Relaxed structures: I41/amd Sn(110) on Fm-3m NbN(100)

9 cells of Sn(110) on 12 of NbN(100), with [1-13] along [011]; the film is strained by +0.4% and −2.0% in the plane and +0.8% along its normal. The learned potential PET-MAD placed the film on the substrate, for up to three pairs of terminations. DFT then relaxed up to 6 Å on each side of the interface, with the rest of the substrate held and the rest of the film rigid, and the same atoms of each slab alone.

The interface (N72Nb72Sn54), relaxed in r2SCAN+rVV10:
198
Lattice="-6.2286 0 0 -3.1143 -18.6857 0 0 0 38.4" pbc="T T F"
N -6.221 -15.57 7.109
N -3.106 -15.57 7.109
N -6.221 -12.456 7.109
N -3.106 -12.456 7.109
N -6.221 -9.341 7.109
N -3.106 -9.341 7.109
N -6.221 -6.227 7.109
N -3.106 -6.227 7.109
N -6.221 -3.113 7.109
N -3.106 -3.113 7.109
N -6.221 0.002 7.109
N -3.106 0.002 7.109
Nb -7.78 -17.128 7.384
Nb -4.666 -17.128 7.384
Nb -7.78 -14.014 7.384
Nb -4.666 -14.014 7.384
Nb -7.78 -10.9 7.384
Nb -4.666 -10.9 7.384
Nb -4.666 -7.785 7.384
Nb -1.551 -7.785 7.384
Nb -4.666 -4.671 7.384
Nb -1.551 -4.671 7.384
Nb -4.666 -1.557 7.384
Nb -1.551 -1.557 7.384
Nb -6.228 -15.57 9.306
Nb -3.113 -15.57 9.306
Nb -6.228 -12.456 9.306
Nb -3.114 -12.456 9.306
Nb -6.228 -9.342 9.306
Nb -3.114 -9.342 9.306
Nb -6.228 -6.227 9.306
Nb -3.114 -6.227 9.306
Nb -6.228 -3.113 9.306
Nb -3.113 -3.113 9.306
Nb -3.114 0.001 9.306
Nb 0.001 0.001 9.306
N -7.785 -17.127 9.494
N -4.67 -17.127 9.494
N -7.785 -14.012 9.494
N -4.67 -14.012 9.494
N -7.785 -10.898 9.494
N -4.67 -10.898 9.494
N -4.67 -7.784 9.494
N -1.556 -7.784 9.494
N -4.67 -4.67 9.494
N -1.556 -4.67 9.494
N -4.67 -1.555 9.494
N -1.556 -1.555 9.494
Nb -7.786 -17.129 11.66
Nb -4.671 -17.129 11.66
N -6.229 -15.571 11.66
N -3.114 -15.571 11.66
Nb -7.786 -14.014 11.66
Nb -4.671 -14.014 11.66
N -6.229 -12.457 11.66
N -3.114 -12.457 11.66
Nb -7.786 -10.9 11.66
Nb -4.671 -10.9 11.66
N -6.229 -9.343 11.66
N -3.114 -9.343 11.66
Nb -4.671 -7.786 11.66
Nb -1.557 -7.786 11.66
N -6.229 -6.229 11.66
N -3.114 -6.229 11.66
Nb -4.671 -4.671 11.66
Nb -1.557 -4.671 11.66
N -6.229 -3.114 11.66
N -3.114 -3.114 11.66
Nb -4.671 -1.557 11.66
Nb -1.557 -1.557 11.66
N -3.114 0 11.66
N 0 0 11.66
Nb -6.277 -18.593 13.83
N -7.95 -17.281 13.848
Nb -6.358 -15.696 13.828
Nb -2.986 -15.573 13.844
N -7.737 -13.924 13.834
Nb -6.017 -12.467 13.804
Nb -3.242 -12.485 13.796
Nb -6.359 -9.296 13.846
Nb -2.915 -9.34 13.816
N -4.619 -7.862 13.819
N -1.592 -7.591 13.79
Nb -6.119 -6.223 13.822
Nb -3.252 -6.072 13.779
Nb -3.218 -3.252 13.785
Nb -6.385 -2.935 13.785
N -4.652 -1.562 13.844
Nb -0.159 -0.186 13.795
N -4.649 -17.107 13.872
N -4.682 -14.188 13.876
N -7.742 -11.027 13.898
N -4.639 -10.762 13.878
N -1.541 -4.671 13.892
N -4.856 -4.552 13.944
N -1.822 -1.585 13.947
N -3.163 -18.552 16.015
N -3.204 -15.68 15.996
N -6.219 -15.414 16.023
N -2.99 -12.392 15.996
N -6.059 -9.342 16.032
N -3.207 -9.322 16.01
Nb -1.535 -7.939 15.957
Nb -4.681 -7.627 16.016
N -3.013 -6.278 15.988
N -6.374 -6.241 16.019
N -6.233 -3.206 16.022
Nb -4.875 -17.155 16.124
Nb -7.733 -17.049 16.051
Nb -7.917 -14.057 16.063
Nb -4.568 -13.957 16.131
N -6.27 -12.485 16.051
N -3.208 -3.096 16.078
Nb -4.91 -1.55 16.054
N -3.229 -0.113 16.058
Nb -4.618 -10.989 16.16
Nb -7.731 -10.778 16.17
Nb -4.691 -4.824 16.189
Nb -1.6 -4.634 16.191
Nb -1.525 -1.555 16.194
Nb -6.163 -15.646 18.14
Nb -6.313 -9.412 18.141
N -4.649 -7.788 18.126
N -1.569 -7.776 18.094
N -4.745 -1.597 18.136
Nb -6.187 -18.586 18.234
N -7.827 -17.134 18.188
Nb -3.115 -15.514 18.169
N -7.795 -14.022 18.206
Nb -6.231 -12.412 18.213
Nb -3.232 -12.411 18.209
Nb -3.001 -9.44 18.179
Nb -6.162 -6.193 18.183
Nb -3.119 -6.1 18.18
Nb -3.134 -3.259 18.189
Nb -6.453 -3.1 18.242
Nb -0.157 -0.045 18.178
N -4.605 -17.09 18.314
N -4.717 -14.004 18.349
N -7.798 -11.004 18.406
N -4.713 -10.815 18.396
N -1.525 -4.741 18.434
N -4.775 -4.597 18.388
N -1.73 -1.568 18.414
Sn -5.125 -0.677 20.92
Sn -2.059 -9.09 21.039
Sn -5.973 -7.1 21.05
Sn -5.617 -17.643 21.116
Sn -3.179 -15.678 21.139
Sn -3.915 -11.64 21.104
Sn -3.281 -5.312 21.141
Sn -6.661 -13.221 21.171
Sn -0.968 -3.115 21.152
Sn -5.316 -9.439 22.789
Sn -4.414 -3.076 22.798
Sn -6.6 -15.587 22.989
Sn -7.776 -11.304 23.069
Sn -6.839 -5.249 23.149
Sn -1.96 -1.107 23.057
Sn -8.941 -17.709 23.237
Sn -4.09 -13.743 23.161
Sn -2.955 -7.376 23.236
Sn -6.924 -18.678 25.228
Sn -4.589 -16.592 25.218
Sn -8.269 -14.479 25.238
Sn -5.834 -12.417 25.222
Sn -3.486 -10.37 25.173
Sn -7.102 -8.267 25.182
Sn -4.822 -6.185 25.237
Sn -2.49 -4.116 25.182
Sn -6.183 -2.045 25.163
Sn -3.825 -18.669 27.27
Sn -7.632 -16.593 27.27
Sn -5.209 -14.517 27.27
Sn -2.787 -12.44 27.27
Sn -6.593 -10.364 27.27
Sn -4.171 -8.288 27.27
Sn -1.749 -6.212 27.27
Sn -5.555 -4.136 27.27
Sn -3.133 -2.059 27.27
Sn -5.736 -17.642 29.419
Sn -3.314 -15.565 29.419
Sn -7.12 -13.489 29.419
Sn -4.698 -11.413 29.419
Sn -2.276 -9.337 29.419
Sn -6.082 -7.26 29.419
Sn -3.66 -5.184 29.419
Sn -1.238 -3.108 29.419
Sn -5.044 -1.032 29.419
Sn -8.835 -17.635 31.426
Sn -6.413 -15.559 31.426
Sn -3.99 -13.483 31.426
Sn -7.797 -11.407 31.426
Sn -5.375 -9.331 31.426
Sn -2.952 -7.254 31.426
Sn -6.759 -5.178 31.426
Sn -4.337 -3.102 31.426
Sn -1.914 -1.026 31.426

The strained slab of I41/amd Sn(110) alone (Sn54), relaxed in r2SCAN+rVV10:
54
Lattice="-6.2286 0 0 -3.1143 -18.6857 0 0 0 24" pbc="T T F"
Sn -5.106 -17.619 6.805
Sn -2.682 -15.541 6.807
Sn -6.487 -13.465 6.808
Sn -4.066 -11.39 6.805
Sn -1.643 -9.314 6.805
Sn -5.452 -7.236 6.806
Sn -3.031 -5.16 6.804
Sn -0.608 -3.084 6.806
Sn -4.415 -1.008 6.807
Sn -8.865 -17.894 8.761
Sn -6.441 -15.819 8.761
Sn -4.019 -13.742 8.761
Sn -7.826 -11.666 8.76
Sn -5.403 -9.591 8.76
Sn -2.982 -7.514 8.758
Sn -6.789 -5.437 8.76
Sn -4.366 -3.362 8.761
Sn -1.944 -1.285 8.76
Sn -6.656 -18.617 10.954
Sn -4.233 -16.541 10.954
Sn -8.037 -14.463 10.954
Sn -5.615 -12.387 10.954
Sn -3.193 -10.31 10.954
Sn -7 -8.235 10.954
Sn -4.578 -6.16 10.953
Sn -2.157 -4.084 10.954
Sn -5.964 -2.007 10.954
Sn -7.764 -16.709 13.01
Sn -5.341 -14.633 13.01
Sn -2.919 -12.557 13.01
Sn -6.726 -10.48 13.01
Sn -4.303 -8.404 13.01
Sn -1.881 -6.328 13.01
Sn -5.687 -4.252 13.01
Sn -3.265 -2.176 13.01
Sn -0.843 -0.1 13.01
Sn -5.868 -17.758 15.159
Sn -3.446 -15.682 15.159
Sn -7.252 -13.605 15.159
Sn -4.83 -11.529 15.159
Sn -2.408 -9.453 15.159
Sn -6.214 -7.377 15.159
Sn -3.792 -5.301 15.159
Sn -1.37 -3.224 15.159
Sn -5.176 -1.148 15.159
Sn -8.967 -17.752 17.166
Sn -6.545 -15.676 17.166
Sn -4.123 -13.599 17.166
Sn -7.929 -11.523 17.166
Sn -5.507 -9.447 17.166
Sn -3.084 -7.371 17.166
Sn -6.891 -5.295 17.166
Sn -4.469 -3.218 17.166
Sn -2.046 -1.142 17.166
